Relaxed crystal structures

K3Ta2O7 (I4/mmm), relaxed in r2SCAN:
{"group": "I4/mmm", "cell": {"a": 3.992, "c": 21.784}, "sites": [["K", "2a", 0, 0, 0], ["K", "4e", 0, 0, 0.1923], ["Ta", "4e", 0, 0, 0.4031], ["O", "2b", 0, 0, 0.5], ["O", "4e", 0, 0, 0.3177], ["O", "8g", 0, 0.5, 0.0912]]}

LaTa4O12 (Im-3m), relaxed in r2SCAN:
{"group": "Im-3m", "cell": {"a": 7.881}, "sites": [["La", "2a", 0, 0, 0], ["Ta", "8c", 0.25, 0.25, 0.25], ["O", "24h", 0, 0.2403, 0.2403]]}

RbW2O6 (Fd-3m), relaxed in PBEsol:
{"group": "Fd-3m", "origin": 2, "cell": {"a": 10.302}, "sites": [["Rb", "8a", 0.125, 0.125, 0.125], ["W", "16d", 0.5, 0.5, 0.5], ["O", "48f", 0.4395, 0.125, 0.125]]}
